Relaxed surfaces of Pt4Te11NiIrI4Cu4 (C2/m)

Miller indices refer to the conventional cell with roughly a = 13.8 Å, b = 8.0 Å, c = 23.8 Å, beta = 89.8°. A slab's termination, or an adsorbate's site, needn't be the most stable one. Unless it was free, the lattice is the bulk crystal's, which may come from another functional.

A (001) slab (8 Cu, 8 I, 2 Ir, 2 Ni, 8 Pt and 22 Te atoms), relaxed in r2SCAN with the first 27 atoms held:
50
Lattice="7.9598 0 0 3.9742 6.8967 0 0 0 34.9696" pbc="T T F"
I 4.007 2.316 11.087
I 7.988 2.326 11.065
I 6.003 5.76 11.065
I 9.968 5.761 11.067
Te 1.962 1.134 14.302
Te 6.027 1.166 14.307
Te 4.019 4.64 14.307
Ni 0.02 0.012 15.618
Pt 3.993 0.08 15.684
Pt 2.063 3.42 15.684
Ir 5.909 3.415 15.734
Te 7.967 2.283 16.894
Te 5.956 5.763 16.894
Te 9.997 5.777 16.861
Te 4.073 2.354 17.083
Te 7.955 4.597 19.638
Te 1.977 1.143 19.685
Te 5.953 1.159 19.664
Te 3.976 4.579 19.664
Pt 0 0 21.056
Pt 3.98 0 21.056
Pt 1.987 3.448 21.056
Pt 5.967 3.448 21.056
Te 7.958 2.317 22.447
Te 5.981 5.738 22.447
Te 9.957 5.754 22.426
Te 3.979 2.299 22.473
I 7.986 4.615 7.136
I 2.02 1.167 7.159
I 5.995 1.167 7.16
I 4.005 4.612 7.16
Cu 4.008 2.316 8.491
Cu 7.987 2.32 8.472
Cu 5.998 5.762 8.472
Cu 9.973 5.763 8.475
Cu 7.987 4.615 9.727
Cu 2.017 1.166 9.755
Cu 5.998 1.166 9.757
Cu 4.005 4.614 9.757
Te 7.852 4.538 25.158
Te 1.926 1.113 25.41
Te 5.979 1.124 25.377
Te 3.959 4.619 25.377
Ir 6.027 3.483 26.522
Pt 9.852 3.481 26.579
Pt 7.935 6.798 26.579
Ni 11.907 6.881 26.671
Te 7.907 2.263 27.985
Te 5.908 5.721 27.985
Te 9.958 5.755 27.99

A (001) slab (8 Cu, 8 I, 2 Ir, 2 Ni, 8 Pt and 22 Te atoms), relaxed in r2SCAN with the first 27 atoms held:
50
Lattice="7.9598 0 0 3.9742 6.8967 0 0 0 34.9696" pbc="T T F"
I 2.02 1.167 5.909
I 5.995 1.167 5.91
I 4.005 4.612 5.91
I 7.986 4.615 5.886
Cu 4.008 2.316 7.241
Cu 7.987 2.32 7.222
Cu 5.998 5.762 7.222
Cu 9.973 5.763 7.225
Cu 2.017 1.166 8.505
Cu 5.998 1.166 8.507
Cu 4.005 4.614 8.507
Cu 7.987 4.615 8.477
I 4.007 2.316 9.837
I 7.988 2.326 9.815
I 6.003 5.76 9.815
I 9.968 5.761 9.817
Te 1.962 1.134 13.052
Te 6.027 1.166 13.057
Te 4.019 4.64 13.057
Ni 0.02 0.012 14.368
Pt 3.993 0.08 14.434
Pt 2.063 3.42 14.434
Ir 5.909 3.415 14.484
Te 7.967 2.283 15.644
Te 5.956 5.763 15.644
Te 9.997 5.777 15.611
Te 4.073 2.354 15.833
Te 1.982 1.146 18.599
Te 5.956 1.16 18.579
Te 3.979 4.581 18.579
Te 7.957 4.598 18.563
Pt 0.001 0.001 19.977
Pt 3.981 0.001 19.98
Pt 1.989 3.449 19.98
Pt 5.968 3.449 19.98
Te 3.979 2.3 21.398
Te 7.957 2.315 21.379
Te 5.979 5.739 21.379
Te 9.956 5.753 21.358
Te 7.859 4.542 24.098
Te 1.931 1.116 24.348
Te 5.985 1.127 24.315
Te 3.964 4.623 24.315
Ir 6.033 3.486 25.46
Pt 9.857 3.485 25.517
Pt 7.941 6.8 25.517
Ni 11.913 6.885 25.61
Te 7.912 2.266 26.924
Te 5.914 5.723 26.924
Te 9.963 5.758 26.929

A (001) slab (8 Cu, 8 I, 2 Ir, 2 Ni, 8 Pt and 22 Te atoms), relaxed in r2SCAN with the first 23 atoms held:
50
Lattice="7.9598 0 0 3.9742 6.8967 0 0 0 34.9696" pbc="T T F"
Te 7.907 2.263 5.734
Te 5.908 5.721 5.734
Te 9.958 5.755 5.729
Ni 11.907 6.881 7.049
Pt 9.852 3.481 7.14
Pt 7.935 6.798 7.14
Ir 6.027 3.483 7.197
Te 1.926 1.113 8.31
Te 5.979 1.124 8.343
Te 3.959 4.619 8.343
Te 7.852 4.538 8.561
Te 3.979 2.299 11.246
Te 7.958 2.317 11.272
Te 5.981 5.738 11.272
Te 9.957 5.754 11.294
Pt 0 0 12.664
Pt 3.98 0 12.664
Pt 1.987 3.448 12.664
Pt 5.967 3.448 12.664
Te 1.977 1.143 14.034
Te 5.953 1.159 14.056
Te 3.976 4.579 14.056
Te 7.955 4.597 14.081
Te 4.072 2.353 16.788
Te 7.968 2.274 16.996
Te 5.949 5.768 16.996
Te 10 5.779 17.029
Ir 5.902 3.411 18.148
Pt 3.992 0.093 18.204
Pt 2.074 3.412 18.204
Ni 0.02 0.012 18.289
Te 1.967 1.137 19.608
Te 6.022 1.171 19.602
Te 4.021 4.633 19.602
I 4.007 2.316 23.17
I 7.987 2.319 23.177
I 5.997 5.762 23.177
I 9.972 5.763 23.177
Cu 2.016 1.165 24.492
Cu 5.997 1.165 24.492
Cu 4.004 4.615 24.492
Cu 7.984 4.614 24.504
Cu 4.007 2.316 25.764
Cu 7.986 2.316 25.769
Cu 5.994 5.763 25.769
Cu 9.974 5.764 25.769
I 2.017 1.166 27.087
I 5.996 1.166 27.088
I 4.004 4.613 27.088
I 7.984 4.614 27.096

A (001) slab with H added as an adsorbate (8 Cu, 1 H, 8 I, 2 Ir, 2 Ni, 8 Pt and 22 Te atoms), relaxed in r2SCAN with the first 27 atoms held:
51
Lattice="7.9598 0 0 3.9742 6.8967 0 0 0 34.9696" pbc="T T F"
I 2.02 1.167 5.909
I 5.995 1.167 5.91
I 4.005 4.612 5.91
I 7.986 4.615 5.886
Cu 4.008 2.316 7.241
Cu 7.987 2.32 7.222
Cu 5.998 5.762 7.222
Cu 9.973 5.763 7.225
Cu 2.017 1.166 8.505
Cu 5.998 1.166 8.507
Cu 4.005 4.614 8.507
Cu 7.987 4.615 8.477
I 4.007 2.316 9.837
I 7.988 2.326 9.815
I 6.003 5.76 9.815
I 9.968 5.761 9.817
Te 1.962 1.134 13.052
Te 6.027 1.166 13.057
Te 4.019 4.64 13.057
Ni 0.02 0.012 14.368
Pt 3.993 0.08 14.434
Pt 2.063 3.42 14.434
Ir 5.909 3.415 14.484
Te 7.967 2.283 15.644
Te 5.956 5.763 15.644
Te 9.997 5.777 15.611
Te 4.073 2.354 15.833
Te 5.957 1.161 18.548
Te 3.98 4.581 18.548
Te 7.957 4.598 18.535
Te 1.991 1.15 18.558
Pt 0.008 0.005 19.936
Pt 3.985 0 19.949
Pt 1.989 3.453 19.949
Pt 5.967 3.448 19.951
Te 9.974 5.764 21.319
Te 3.974 2.297 21.363
Te 7.96 2.322 21.352
Te 5.986 5.738 21.352
Te 7.84 4.531 23.898
Te 1.899 1.097 24.227
Te 5.941 1.096 24.205
Te 3.916 4.6 24.205
Ir 5.954 3.441 25.39
Pt 9.799 3.467 25.386
Pt 7.896 6.759 25.386
Ni 11.876 6.863 25.48
H 4.93 2.849 26.47
Te 7.898 2.246 26.804
Te 5.89 5.722 26.804
Te 9.924 5.735 26.796

A (001) slab with H added as an adsorbate (8 Cu, 1 H, 8 I, 2 Ir, 2 Ni, 8 Pt and 22 Te atoms), relaxed in r2SCAN with the first 27 atoms held:
51
Lattice="7.9598 0 0 3.9742 6.8967 0 0 0 34.9696" pbc="T T F"
I 2.02 1.167 5.909
I 5.995 1.167 5.91
I 4.005 4.612 5.91
I 7.986 4.615 5.886
Cu 4.008 2.316 7.241
Cu 7.987 2.32 7.222
Cu 5.998 5.762 7.222
Cu 9.973 5.763 7.225
Cu 2.017 1.166 8.505
Cu 5.998 1.166 8.507
Cu 4.005 4.614 8.507
Cu 7.987 4.615 8.477
I 4.007 2.316 9.837
I 7.988 2.326 9.815
I 6.003 5.76 9.815
I 9.968 5.761 9.817
Te 1.962 1.134 13.052
Te 6.027 1.166 13.057
Te 4.019 4.64 13.057
Ni 0.02 0.012 14.368
Pt 3.993 0.08 14.434
Pt 2.063 3.42 14.434
Ir 5.909 3.415 14.484
Te 7.967 2.283 15.644
Te 5.956 5.763 15.644
Te 9.997 5.777 15.611
Te 4.073 2.354 15.833
Te 1.985 1.135 18.58
Te 5.943 1.156 18.562
Te 3.983 4.575 18.568
Te 7.958 4.587 18.553
Pt 1.989 3.438 19.967
Pt 5.973 3.436 19.974
Pt 3.973 6.891 19.953
Pt 7.954 6.888 19.97
Te 7.963 2.278 21.344
Te 9.958 5.744 21.345
Te 3.98 2.293 21.385
Te 5.985 5.726 21.376
Te 7.823 4.682 24.022
Te 5.992 1.212 24.237
Te 3.937 4.663 24.247
Te 1.88 1.201 24.282
Ir 6.012 3.556 25.405
Pt 3.946 0.048 25.52
Ni 7.914 0.047 25.544
Pt 9.819 3.557 25.463
H 3.973 1.266 26.527
Te 7.884 2.332 26.868
Te 5.875 5.767 26.864
Te 9.96 5.803 26.871

A (001) slab with S added as an adsorbate (8 Cu, 8 I, 2 Ir, 2 Ni, 8 Pt, 1 S and 22 Te atoms), relaxed in r2SCAN with the first 27 atoms held:
51
Lattice="7.9598 0 0 3.9742 6.8967 0 0 0 34.9696" pbc="T T F"
I 2.02 1.167 5.909
I 5.995 1.167 5.91
I 4.005 4.612 5.91
I 7.986 4.615 5.886
Cu 4.008 2.316 7.241
Cu 7.987 2.32 7.222
Cu 5.998 5.762 7.222
Cu 9.973 5.763 7.225
Cu 2.017 1.166 8.505
Cu 5.998 1.166 8.507
Cu 4.005 4.614 8.507
Cu 7.987 4.615 8.477
I 4.007 2.316 9.837
I 7.988 2.326 9.815
I 6.003 5.76 9.815
I 9.968 5.761 9.817
Te 1.962 1.134 13.052
Te 6.027 1.166 13.057
Te 4.019 4.64 13.057
Ni 0.02 0.012 14.368
Pt 3.993 0.08 14.434
Pt 2.063 3.42 14.434
Ir 5.909 3.415 14.484
Te 7.967 2.283 15.644
Te 5.956 5.763 15.644
Te 9.997 5.777 15.611
Te 4.073 2.354 15.833
Te 5.953 1.158 18.542
Te 3.972 4.586 18.542
Te 7.949 4.598 18.53
Te 1.984 1.151 18.551
Pt 3.974 -0.001 19.945
Pt 7.959 0.003 19.941
Pt 5.963 3.45 19.947
Pt 9.94 3.449 19.945
Te 7.954 2.305 21.333
Te 5.965 5.746 21.333
Te 9.949 5.753 21.321
Te 3.975 2.3 21.351
Te 6.005 1.14 24.123
Te 3.978 4.648 24.124
Te 1.896 1.105 24.158
Te 7.916 4.584 24.223
Ir 5.9 3.419 25.426
Ni 11.911 6.893 25.44
Pt 3.96 0.051 25.458
Pt 2.013 3.419 25.458
S 3.99 2.315 26.529
Te 7.901 2.231 26.814
Te 5.87 5.746 26.814
Te 10.003 5.79 26.802
